Relaxed structures from a DFT study of gaseous MoHF2; name: difluorohydridomolybdenum

They can include metastable forms and fragments. An ion may have rearranged or come apart. Learned potentials proposed many of the starting structures.

The neutral form of MoHF2 (2 F, 1 H and 1 Mo atoms, quartet), relaxed in ωB97X-D3(BJ):
4
pbc="F F F"
Mo -0.008 -0.035 -0.003
H -0.36 0.784 -1.468
F -1.352 -0.066 1.278
F 1.72 -0.683 0.193

The cation of MoHF2 (2 F, 1 H and 1 Mo atoms, charge +1, triplet), relaxed in ωB97X-D3(BJ):
4
pbc="F F F"
Mo 0.074 0.023 0.082
H -0.92 -0.346 -1.202
F 0.32 -1.406 1.088
F 0.527 1.729 0.031

The anion of MoHF2 (2 F, 1 H and 1 Mo atoms, charge -1, quintet), relaxed in ωB97X-D3(BJ):
4
pbc="F F F"
Mo 0.097 -0.088 0.118
H -0.431 0.75 -1.324
F -1.672 0.117 1.095
F 2.005 -0.779 0.112
